Relaxed structures from a DFT study of In on Al's site near the interface of amorphous Al2O3 on amorphous InGaZn4O7

They can include metastable forms and reference structures, such as a clean host or a free molecule. Learned potentials proposed many of the starting structures, and made any amorphous part.

A periodic cell (Al51Ga11In12O155Zn44), relaxed in r2SCAN:
273
Lattice="11 0 0 0 11 0 0 0 25.5228" pbc="T T T"
Al 3.591 1.318 0.025
Zn 3.551 4.369 0.076
Zn 0.51 1.306 0.151
O 5.504 3.862 0.192
O 8.527 7.722 0.188
Al 10.643 4.574 0.408
Zn 2.214 6.929 0.389
Zn 5.053 8.608 0.367
Ga 6.603 0.46 0.517
Zn 10.473 7.843 0.533
O 6.948 9.686 0.582
In 7.523 5.783 0.678
O 3.169 8.809 0.79
Zn 8.595 2.254 1.426
O 5.97 7.175 1.425
O 2.969 5.573 1.462
O 3.927 1.81 1.69
O 10.41 1.522 1.822
O 6.843 1.329 2.12
O 7.751 3.934 2.077
O 0.851 7.562 2.135
In 7.715 8.422 2.129
O 10.811 4.468 2.197
In 5.684 3.163 2.283
Zn 4.439 6.497 2.399
Zn 1.341 5.671 2.617
O 8.637 6.562 2.566
Zn 2.344 8.868 2.644
Zn 10.723 10.858 2.785
O 9.527 9.335 2.943
O 1.668 10.658 2.999
Ga 3.035 0.928 3.065
Zn 0.316 2.737 3.17
O 4.863 4.854 3.33
In 8.939 4.789 3.644
Zn 10.476 7.68 3.578
O 3.784 7.893 3.632
O 6.94 9.571 3.654
O 2.153 2.418 3.807
O 4.391 10.96 3.834
Zn 6.298 0.599 3.856
O 5.468 2.491 4.39
Zn 5.249 8.947 4.447
O 1.955 5.449 4.47
Ga 8.643 10.011 4.589
O 10.201 3.334 4.729
In 3.424 3.823 4.685
O 10.284 0.153 4.779
Zn 5.738 5.741 4.832
O 0.921 8.366 4.875
O 9.954 6.278 5.037
Zn 2.6 7.29 5.093
O 7.675 0.439 5.341
O 7.563 5.002 5.279
Zn 0.992 10.308 5.277
O 6.355 7.373 5.567
Zn 4.311 0.528 5.705
In 0.378 4.806 5.759
O 8.932 8.624 5.765
Zn 9.451 1.584 5.895
Ga 8.131 6.854 5.907
O 4.654 4.654 6.103
O 2.456 0.245 6.177
In 6.46 3.235 6.177
O 5.088 9.764 6.209
In 10.743 7.937 6.631
O 1.862 3.584 6.66
O 3.283 7.74 6.834
Zn 6.669 10.808 6.91
O 5.418 1.465 7.038
Zn 1.56 1.66 7.026
O 8.217 2.462 7.133
Zn 5.378 8.16 7.244
O 0.605 6.159 7.429
O 0.775 9.527 7.43
Zn 2.847 9.609 7.41
O 10.739 1.504 7.576
O 8.779 6.916 7.723
Zn 4.709 5.125 7.981
O 6.277 4.048 8.205
Zn 2.377 6.799 8.221
O 6.791 9.628 8.428
Zn 9.73 2.882 8.521
Ga 2.007 3.852 8.521
O 5.622 6.768 8.534
Zn 4.266 1.2 8.576
Zn 0.081 10.869 8.631
Zn 7.024 2.355 8.777
O 2.602 2.141 8.896
Zn 7.322 5.636 8.854
Zn 10.277 5.735 8.945
O 3.879 10.318 8.913
O 3.144 5.143 9.131
In 8.387 8.528 9.162
O 8.825 4.49 9.316
O 0.429 4.022 9.416
O 9.555 10.169 9.685
O 2.38 7.772 9.826
O 5.72 1.413 9.93
O 8.596 2.066 10.052
Zn 5.736 10.255 10.069
O 1.2 0.005 10.244
O 10.449 7.188 10.219
O 7.551 7.092 10.417
Zn 5.542 7.314 10.384
In 2.878 9.643 10.686
Ga 8.601 0.404 10.817
In 2.175 1.732 10.983
Ga 1.095 7.305 11.023
Ga 8.458 3.707 11.083
Zn 3.49 5.149 11.215
O 4.796 8.877 11.239
O 6.635 3.952 11.298
O 7.224 10.375 11.333
Ga 5.454 2.513 11.371
Zn 0.44 4.442 11.371
Zn 10.823 10.024 11.403
O 3.75 3.229 11.531
Zn 9.007 6.99 11.724
O 3.511 0.348 11.816
O 9.631 4.98 11.815
O 4.957 6.184 11.932
O 1.725 5.824 12.026
O 1.226 8.841 12.024
O 9.824 0.47 12.175
O 0.763 2.712 12.164
O 9.444 8.69 12.621
Zn 6.517 5.367 12.715
O 8.469 2.663 12.836
Zn 4.763 7.889 12.978
Zn 7.778 9.608 13.013
O 5.675 1.665 13.109
Ga 10.205 2.035 13.127
Al 4.155 0.58 13.414
O 8.03 6.303 13.582
Zn 0.047 8.614 13.674
Zn 9.682 5.341 13.769
O 3.043 7.59 13.88
Zn 4.339 3.343 13.96
Al 2.034 6.134 14.006
Ga 7.143 2.484 14.091
Zn 1.606 2.731 14.121
O 6.363 8.368 14.089
O 2.751 4.496 14.193
O 0.246 6.7 14.22
O 3.236 1.732 14.27
O 6.237 4.147 14.262
O 4.257 10.035 14.34
O 0.23 1.296 14.412
O 10.48 3.759 14.363
O 7.263 10.661 14.588
O 1.266 9.655 14.804
Al 7.59 7.362 14.961
Al 2.89 8.971 14.957
Al 5.828 9.808 15.247
Al 0.399 0.023 15.528
O 7.816 1.926 15.742
O 9.067 7.86 15.829
O 9.752 10.455 15.948
Al 8.166 0.22 15.962
O 4.679 3.338 16.045
Al 5.923 4.833 15.999
O 4.366 5.763 15.997
O 1.864 6.08 15.983
Al 10.74 3.819 16.075
Al 3.005 4.488 16.099
Al 0.216 6.755 16.051
O 1.482 3.345 16.181
O 6.831 6.425 16.216
O 5.405 0.213 16.517
O 10.131 5.461 16.589
O 3.188 8.491 16.623
O 6.383 8.93 16.695
O 7.452 4.201 16.898
O 0.983 0.543 17.021
Al 4.929 1.865 16.976
Al 9.743 8.999 16.965
O 0.347 8.234 17.062
O 9.889 2.874 17.224
Al 1.63 2.058 17.401
Al 3.485 6.531 17.395
Al 7.99 2.589 17.505
Al 8.556 5.415 17.525
O 7.79 0.021 17.704
O 3.333 1.727 17.663
Al 6.398 7.482 17.79
O 3.08 4.74 17.899
Al 1.919 8.709 17.859
Al 6.125 10.29 17.974
O 6.191 2.432 18.15
O 4.996 6.581 18.439
O 7.746 6.595 18.576
O 2.378 7.211 18.631
O 9.471 9.404 18.675
O 1.133 2.905 18.876
O 2.067 10.034 18.967
O 8.796 1.908 19.074
Al 10.22 3.061 19.086
O 9.162 4.56 19.07
O 5.936 8.845 19.063
Al 8.947 0.14 19.247
O 5.326 0.263 19.31
In 3.317 0.649 19.385
Al 2.503 4.174 19.438
Al 5.735 3.049 19.723
O 3.873 2.947 20.079
O 6.423 4.662 20.052
O 1.131 5.247 20.072
Al 8.161 5.579 20.149
Al 5.178 5.92 20.065
Al 9.948 8.464 20.077
O 10.575 0.194 20.315
Al 1.964 6.954 20.339
O 0.668 8.352 20.266
O 9.306 6.941 20.471
Al 1.078 10.106 20.52
O 3.581 5.47 20.626
Al 5.009 8.633 20.558
O 7.786 10.795 20.575
Al 6.164 0.357 20.927
O 10.577 2.976 20.92
O 2.127 0.495 21.012
O 3.286 8.28 20.989
O 5.871 2.085 21.202
O 5.83 7.148 21.186
Al 0.594 4.307 21.44
O 5.223 10.01 21.621
Al 10.754 1.39 21.705
O 9.462 9.11 21.672
Al 4.188 2.613 21.898
O 8.366 5.487 22.033
O 2.205 3.691 22.084
O 1.82 6.57 22.145
Al 9.002 7.251 22.198
Al 8.432 10.465 22.233
Al 3.272 5.293 22.519
O 0.838 10.052 22.511
O 9.222 1.116 22.552
Al 2.234 0.311 22.778
O 3.894 1.113 22.806
O 4.695 4.055 22.841
Al 2.956 8.019 22.759
O 6.811 0.297 22.956
O 10.797 4.73 22.99
O 7.61 7.868 23.038
O 0.957 1.635 23.098
Al 5.949 7.177 23.084
O 4.191 6.782 23.165
O 10.4 7.423 23.305
O 7.535 3.347 23.427
Al 8.948 4.538 23.363
Al 5.012 10.529 23.37
Al 10.558 9.233 23.477
O 3.226 9.78 23.493
Al 7.871 1.626 23.56
Al 0.799 6.313 23.683
Al 1.596 3.276 23.836
O 8.921 9.915 23.923
Al 6.022 4.182 24.02
O 2.257 5.073 24.113
O 5.719 8.842 24.073
O 6.5 5.846 24.227
O 1.905 7.816 24.23
Al 7.658 8.844 24.564
O 3.003 2.731 24.78
Al 2.076 9.503 25.018
O 5.02 0.378 25.072
O 9.053 4.713 25.146
O 0.399 3.177 25.21
O 0.255 9.455 25.184
O 7.982 1.423 25.284
O 2.139 0.294 25.357
O 0.321 6.121 25.464

A periodic cell (Al51Ga11In12O155Zn44, charge +1, net moment 1 μB), relaxed in r2SCAN:
273
Lattice="11 0 0 0 11 0 0 0 25.5228" pbc="T T T"
Al 3.597 1.316 0.047
Zn 0.515 1.309 0.124
Zn 3.566 4.36 0.079
O 5.514 3.862 0.197
O 8.537 7.732 0.199
Zn 2.263 6.893 0.336
Al 10.652 4.583 0.411
Zn 5.066 8.616 0.369
Ga 6.615 0.471 0.512
Zn 10.494 7.849 0.519
O 6.956 9.695 0.59
In 7.532 5.799 0.671
O 3.18 8.791 0.791
Zn 8.605 2.273 1.415
O 5.988 7.186 1.446
O 2.983 5.572 1.47
O 3.944 1.815 1.712
O 10.42 1.535 1.819
O 6.858 1.338 2.119
O 7.76 3.956 2.077
O 0.849 7.574 2.145
In 7.729 8.441 2.133
O 10.818 4.48 2.206
In 5.7 3.172 2.281
Zn 4.452 6.497 2.4
Zn 1.35 5.693 2.609
O 8.665 6.593 2.598
Zn 2.35 8.853 2.624
Zn 10.718 10.871 2.757
O 9.539 9.349 2.964
O 1.674 10.648 3.048
Ga 3.044 0.931 3.07
Zn 0.315 2.748 3.17
O 4.869 4.855 3.346
In 8.943 4.802 3.645
Zn 10.471 7.668 3.568
O 3.798 7.895 3.643
O 6.959 9.595 3.673
O 2.152 2.412 3.822
Zn 6.314 0.604 3.851
O 4.396 10.963 3.858
O 5.497 2.479 4.388
Zn 5.268 8.944 4.435
O 1.959 5.47 4.477
Ga 8.672 10.021 4.602
O 10.198 3.343 4.739
In 3.412 3.839 4.675
O 10.303 0.169 4.779
Zn 5.735 5.755 4.846
O 0.939 8.374 4.888
O 9.95 6.299 5.063
Zn 2.619 7.31 5.108
Zn 1.057 10.332 5.155
O 7.56 5.014 5.281
O 7.707 0.458 5.362
O 6.348 7.383 5.603
Zn 4.311 0.527 5.721
In 0.378 4.823 5.76
O 8.924 8.648 5.806
Zn 9.457 1.588 5.9
Ga 8.134 6.863 5.92
O 4.657 4.636 6.104
O 2.454 0.23 6.19
In 6.464 3.239 6.154
O 5.127 9.775 6.197
In 10.753 7.964 6.624
O 1.852 3.583 6.655
O 3.325 7.77 6.861
Zn 6.69 10.819 6.914
O 5.423 1.462 7.049
Zn 1.543 1.659 7.004
O 8.206 2.47 7.141
Zn 5.385 8.205 7.276
O 0.614 6.181 7.428
O 0.779 9.496 7.513
Zn 2.782 9.615 7.456
O 10.721 1.508 7.567
O 8.754 6.903 7.74
Zn 4.701 5.112 7.976
O 6.293 4.064 8.197
Zn 2.376 6.803 8.222
O 6.738 9.562 8.408
Zn 9.746 2.893 8.539
Ga 2.002 3.845 8.516
O 5.618 6.758 8.52
Zn 4.256 1.204 8.584
Zn 0.064 10.879 8.637
Zn 7.022 2.363 8.776
O 2.582 2.126 8.885
Zn 7.326 5.642 8.859
Zn 10.274 5.747 8.933
O 3.881 10.311 8.924
O 3.142 5.138 9.117
In 8.392 8.518 9.174
O 8.821 4.497 9.318
O 0.418 4.028 9.401
O 9.521 10.187 9.663
O 2.385 7.761 9.837
O 5.723 1.418 9.922
O 8.585 2.073 10.046
Zn 5.708 10.246 10.07
O 10.426 7.201 10.211
O 1.183 0.005 10.253
O 7.531 7.079 10.41
Zn 5.52 7.294 10.382
In 2.858 9.635 10.703
Ga 8.579 0.412 10.811
In 2.169 1.73 10.988
Ga 1.076 7.304 11.016
Ga 8.444 3.708 11.093
Zn 3.468 5.145 11.226
O 4.791 8.866 11.232
O 6.619 3.961 11.283
O 7.213 10.347 11.297
Ga 5.442 2.517 11.37
Zn 0.427 4.439 11.366
Zn 10.8 10.029 11.409
O 3.735 3.225 11.492
Zn 8.988 6.982 11.731
O 3.52 0.342 11.801
O 9.621 4.981 11.812
O 4.945 6.184 11.926
O 1.707 5.822 12.012
O 1.205 8.843 12.015
O 0.743 2.708 12.149
O 9.791 0.47 12.173
O 9.431 8.701 12.598
Zn 6.507 5.365 12.718
O 8.454 2.663 12.825
Zn 4.761 7.884 12.99
Zn 7.764 9.612 13.009
O 5.67 1.665 13.097
Ga 10.191 2.038 13.129
Al 4.154 0.575 13.407
O 8.026 6.31 13.571
Zn 0.028 8.613 13.676
Zn 9.673 5.335 13.773
O 3.031 7.59 13.866
Zn 4.337 3.341 13.987
Al 2.019 6.134 14.007
Ga 7.135 2.483 14.092
Zn 1.597 2.73 14.119
O 6.364 8.373 14.081
O 3.228 1.732 14.245
O 2.744 4.494 14.178
O 0.226 6.7 14.201
O 6.232 4.149 14.259
O 4.253 10.031 14.333
O 0.232 1.28 14.388
O 10.463 3.745 14.359
O 7.253 10.672 14.574
O 1.257 9.649 14.796
Al 7.589 7.365 14.961
Al 2.882 8.966 14.954
Al 5.824 9.814 15.249
Al 0.39 0.018 15.52
O 7.814 1.93 15.735
O 9.083 7.851 15.812
O 9.742 10.449 15.935
Al 8.16 0.223 15.955
O 4.676 3.337 16.044
Al 5.918 4.837 16.004
O 4.353 5.762 15.99
O 1.839 6.075 15.958
Al 0.191 6.762 16.039
Al 10.732 3.814 16.073
Al 2.983 4.499 16.094
O 1.475 3.341 16.171
O 6.813 6.431 16.204
O 5.402 0.212 16.514
O 10.123 5.455 16.579
O 3.186 8.483 16.617
O 6.408 8.937 16.689
O 7.449 4.203 16.901
O 0.971 0.545 17.012
Al 4.926 1.866 16.979
Al 9.739 8.998 16.962
O 0.343 8.233 17.058
O 9.882 2.872 17.225
Al 1.625 2.057 17.398
Al 3.495 6.534 17.402
Al 7.985 2.584 17.508
Al 8.566 5.401 17.536
O 7.789 0.04 17.7
O 3.327 1.725 17.657
Al 6.404 7.484 17.787
O 3.069 4.748 17.89
Al 1.916 8.706 17.858
Al 6.13 10.294 17.974
O 6.186 2.436 18.149
O 5.006 6.573 18.435
O 7.755 6.596 18.566
O 2.384 7.213 18.632
O 9.461 9.407 18.669
O 1.131 2.91 18.869
O 2.07 10.037 18.958
O 8.791 1.916 19.083
Al 10.221 3.059 19.092
O 9.171 4.563 19.079
O 5.929 8.845 19.054
Al 8.946 0.146 19.248
O 5.328 0.266 19.309
In 3.32 0.653 19.383
Al 2.502 4.176 19.431
Al 5.738 3.057 19.723
O 3.874 2.956 20.075
O 6.43 4.669 20.055
O 1.136 5.246 20.076
Al 5.183 5.926 20.069
Al 9.944 8.47 20.074
Al 8.163 5.582 20.153
O 10.572 0.193 20.308
Al 1.964 6.956 20.339
O 0.666 8.354 20.254
O 9.298 6.95 20.471
Al 1.076 10.108 20.506
O 3.585 5.477 20.629
Al 5.009 8.643 20.557
O 7.784 10.796 20.575
Al 6.164 0.365 20.926
O 10.591 2.97 20.926
O 2.111 0.514 20.998
O 3.284 8.293 20.989
O 5.872 2.093 21.201
O 5.832 7.158 21.188
Al 0.601 4.306 21.444
O 5.225 10.017 21.623
Al 10.767 1.382 21.706
O 9.466 9.114 21.675
Al 4.19 2.623 21.896
O 8.371 5.492 22.038
O 2.212 3.692 22.097
O 1.823 6.574 22.147
Al 9.003 7.257 22.2
Al 8.433 10.47 22.232
Al 3.28 5.303 22.521
O 0.844 10.053 22.496
O 9.23 1.118 22.551
Al 2.243 0.31 22.756
O 3.896 1.118 22.796
O 4.699 4.062 22.846
Al 2.955 8.032 22.756
O 6.815 0.306 22.959
O 10.805 4.737 22.993
O 7.613 7.871 23.046
O 0.967 1.623 23.12
Al 5.95 7.188 23.087
O 4.191 6.797 23.169
O 10.4 7.429 23.311
O 7.544 3.355 23.432
Al 8.958 4.543 23.364
Al 5.017 10.543 23.372
Al 10.562 9.242 23.468
O 3.223 9.797 23.503
Al 7.88 1.633 23.556
Al 0.797 6.318 23.677
Al 1.608 3.277 23.844
O 8.925 9.922 23.924
Al 6.03 4.188 24.02
O 2.272 5.082 24.124
O 5.725 8.854 24.078
O 6.495 5.856 24.237
O 1.904 7.828 24.226
Al 7.665 8.851 24.566
O 3.007 2.724 24.795
Al 2.081 9.509 25.029
O 5.027 0.389 25.078
O 0.405 3.186 25.213
O 9.062 4.725 25.15
O 0.259 9.471 25.178
O 7.996 1.432 25.282
O 2.151 0.284 25.438
O 0.337 6.127 25.468

A periodic cell (Al51Ga11In12O155Zn44, charge +2), relaxed in r2SCAN:
273
Lattice="11 0 0 0 11 0 0 0 25.5228" pbc="T T T"
Al 3.6 1.319 0.049
Zn 0.518 1.313 0.122
Zn 3.57 4.36 0.082
O 5.52 3.873 0.198
O 8.538 7.733 0.204
Zn 2.277 6.886 0.322
Al 10.655 4.586 0.414
Zn 5.07 8.62 0.371
Ga 6.618 0.475 0.509
Zn 10.499 7.851 0.513
O 6.953 9.697 0.594
In 7.531 5.803 0.666
O 3.184 8.788 0.789
Zn 8.606 2.283 1.405
O 2.987 5.575 1.473
O 5.995 7.19 1.457
O 3.95 1.819 1.713
O 10.42 1.543 1.819
O 6.865 1.342 2.115
O 7.762 3.97 2.074
O 0.846 7.582 2.148
In 7.731 8.449 2.136
O 10.818 4.486 2.211
In 5.706 3.176 2.276
Zn 4.455 6.497 2.402
Zn 1.35 5.703 2.606
O 8.683 6.616 2.623
Zn 2.352 8.851 2.616
Zn 10.714 10.877 2.744
O 9.537 9.36 2.974
O 1.675 10.651 3.048
Ga 3.045 0.937 3.066
Zn 0.313 2.753 3.171
O 4.866 4.851 3.352
In 8.945 4.807 3.645
Zn 10.46 7.661 3.558
O 3.801 7.898 3.646
O 6.961 9.614 3.683
Zn 6.319 0.608 3.846
O 2.151 2.411 3.829
O 4.396 10.97 3.863
O 5.526 2.469 4.38
Zn 5.272 8.941 4.431
O 1.953 5.478 4.481
Ga 8.683 10.022 4.61
O 10.194 3.344 4.746
In 3.4 3.851 4.673
O 10.309 0.177 4.783
Zn 5.735 5.754 4.846
O 0.939 8.383 4.889
O 9.948 6.308 5.08
Zn 2.619 7.317 5.108
Zn 1.075 10.34 5.115
O 7.559 5.016 5.282
O 7.719 0.466 5.372
O 6.348 7.384 5.602
Zn 4.307 0.524 5.724
In 0.374 4.826 5.765
O 8.919 8.659 5.829
Zn 9.457 1.585 5.903
Ga 8.138 6.864 5.92
In 6.467 3.238 6.144
O 4.659 4.623 6.103
O 2.449 0.219 6.196
O 5.131 9.774 6.195
In 10.759 7.969 6.618
O 1.847 3.579 6.656
O 3.329 7.771 6.867
Zn 6.69 10.815 6.912
O 5.423 1.458 7.048
Zn 1.536 1.656 6.992
O 8.208 2.468 7.142
Zn 5.381 8.2 7.273
O 0.615 6.184 7.434
Zn 2.771 9.611 7.462
O 10.716 1.501 7.567
O 0.785 9.467 7.561
O 8.743 6.893 7.746
Zn 4.702 5.102 7.973
O 6.301 4.059 8.192
Zn 2.374 6.803 8.227
O 6.726 9.561 8.409
Zn 9.754 2.893 8.547
Ga 2 3.838 8.515
O 5.619 6.75 8.515
Zn 4.25 1.204 8.58
Zn 0.059 10.873 8.639
Zn 7.021 2.356 8.77
O 2.574 2.117 8.889
Zn 7.329 5.64 8.851
Zn 10.276 5.749 8.931
O 3.875 10.31 8.929
O 3.144 5.13 9.114
In 8.386 8.514 9.162
O 8.822 4.498 9.321
O 0.416 4.022 9.402
O 9.515 10.18 9.665
O 5.72 1.417 9.918
O 2.406 7.741 9.857
O 8.582 2.07 10.04
Zn 5.705 10.246 10.068
O 10.43 7.192 10.222
O 1.171 10.997 10.265
O 7.53 7.08 10.409
Zn 5.519 7.29 10.377
In 2.855 9.627 10.707
Ga 8.575 0.411 10.804
In 2.168 1.726 10.99
Ga 1.08 7.294 11.021
Ga 8.44 3.702 11.092
Zn 3.47 5.144 11.216
O 4.796 8.866 11.229
O 6.616 3.957 11.282
O 7.207 10.349 11.296
Ga 5.439 2.515 11.368
Zn 0.426 4.431 11.367
Zn 10.792 10.017 11.413
O 3.732 3.223 11.501
Zn 8.989 6.976 11.725
O 3.513 0.334 11.805
O 9.619 4.971 11.813
O 4.946 6.185 11.923
O 1.709 5.812 12.018
O 1.202 8.837 12.019
O 9.785 0.461 12.171
O 0.741 2.701 12.153
O 9.437 8.702 12.598
Zn 6.506 5.36 12.715
O 8.45 2.651 12.817
Zn 4.767 7.885 12.987
Zn 7.766 9.617 13.005
O 5.662 1.663 13.096
Ga 10.188 2.031 13.128
Al 4.152 0.567 13.409
O 8.029 6.309 13.563
Zn 0.034 8.605 13.683
Zn 9.671 5.324 13.772
O 3.039 7.577 13.868
Zn 4.333 3.334 13.979
Al 2.016 6.125 13.998
Ga 7.132 2.473 14.085
Zn 1.595 2.719 14.116
O 6.374 8.382 14.071
O 2.739 4.484 14.181
O 0.224 6.692 14.2
O 3.227 1.722 14.254
O 6.232 4.143 14.258
O 4.256 10.023 14.336
O 0.231 1.267 14.387
O 10.456 3.732 14.361
O 7.253 10.687 14.563
O 1.266 9.642 14.805
Al 7.588 7.363 14.954
Al 2.89 8.954 14.958
Al 5.834 9.818 15.245
Al 0.385 0.004 15.52
O 7.819 1.937 15.73
O 9.082 7.825 15.816
Al 8.165 0.227 15.948
O 9.736 10.429 15.921
O 4.67 3.329 16.038
Al 5.921 4.823 16.002
O 4.346 5.74 16.003
O 1.838 6.069 15.955
Al 0.189 6.756 16.038
Al 10.729 3.801 16.075
Al 2.961 4.491 16.09
O 1.47 3.327 16.173
O 6.757 6.442 16.172
O 5.405 0.208 16.512
O 10.136 5.442 16.586
O 3.187 8.463 16.621
O 6.444 8.947 16.682
O 7.455 4.215 16.909
O 0.931 0.553 17.024
Al 4.917 1.857 16.975
Al 9.729 8.985 16.963
O 0.339 8.23 17.055
O 9.876 2.872 17.236
Al 1.62 2.055 17.412
Al 3.485 6.539 17.403
Al 7.984 2.574 17.508
Al 8.604 5.378 17.565
O 7.795 0.069 17.695
O 3.319 1.703 17.652
Al 6.4 7.484 17.773
O 3.058 4.745 17.886
Al 1.909 8.698 17.861
Al 6.144 10.302 17.971
O 6.178 2.449 18.139
O 5.003 6.569 18.427
O 7.759 6.593 18.535
O 2.377 7.208 18.635
O 9.451 9.414 18.663
O 1.132 2.915 18.875
O 2.068 10.05 18.94
O 5.905 8.85 19.037
O 8.781 1.928 19.097
Al 10.221 3.057 19.11
O 9.183 4.569 19.104
Al 8.948 0.156 19.251
O 5.352 0.286 19.305
In 3.339 0.653 19.396
Al 2.506 4.181 19.446
Al 5.742 3.063 19.725
O 3.877 2.955 20.07
O 6.433 4.677 20.051
O 1.132 5.248 20.079
Al 5.181 5.931 20.067
Al 9.935 8.484 20.073
Al 8.155 5.585 20.164
O 0.659 8.36 20.238
O 10.574 0.199 20.301
Al 1.952 6.959 20.342
O 9.263 6.973 20.462
Al 1.075 10.113 20.502
O 3.585 5.475 20.623
Al 5.003 8.648 20.554
O 7.788 10.79 20.573
Al 6.176 0.374 20.94
O 10.596 2.968 20.934
O 2.115 0.512 20.993
O 3.275 8.301 20.983
O 5.876 2.103 21.203
O 5.831 7.166 21.179
Al 0.603 4.306 21.45
O 5.217 10.026 21.614
Al 10.77 1.38 21.713
O 9.475 9.122 21.68
Al 4.19 2.631 21.899
O 8.381 5.497 22.04
O 2.218 3.695 22.096
O 1.822 6.578 22.146
Al 9.002 7.264 22.201
Al 8.434 10.471 22.236
O 9.231 1.117 22.55
Al 3.282 5.308 22.523
O 0.844 10.059 22.488
Al 2.246 0.313 22.753
O 3.898 1.122 22.791
O 4.703 4.071 22.843
Al 2.951 8.039 22.754
O 6.813 0.312 22.947
O 10.81 4.739 22.997
O 7.611 7.879 23.043
O 0.973 1.625 23.121
Al 5.949 7.196 23.085
O 4.191 6.806 23.161
O 10.4 7.432 23.31
O 7.547 3.361 23.43
Al 8.964 4.545 23.367
Al 5.014 10.547 23.37
Al 10.563 9.247 23.466
O 3.221 9.803 23.502
Al 7.881 1.639 23.551
Al 0.796 6.321 23.677
Al 1.612 3.28 23.846
O 8.924 9.925 23.927
Al 6.033 4.195 24.018
O 2.277 5.087 24.124
O 5.725 8.861 24.076
O 6.494 5.864 24.235
O 1.903 7.833 24.224
Al 7.666 8.853 24.568
O 3.013 2.726 24.793
Al 2.083 9.513 25.032
O 5.03 0.393 25.075
O 0.411 3.19 25.216
O 9.065 4.729 25.153
O 0.26 9.477 25.176
O 7.996 1.435 25.277
O 2.155 0.286 25.45
O 0.343 6.13 25.47
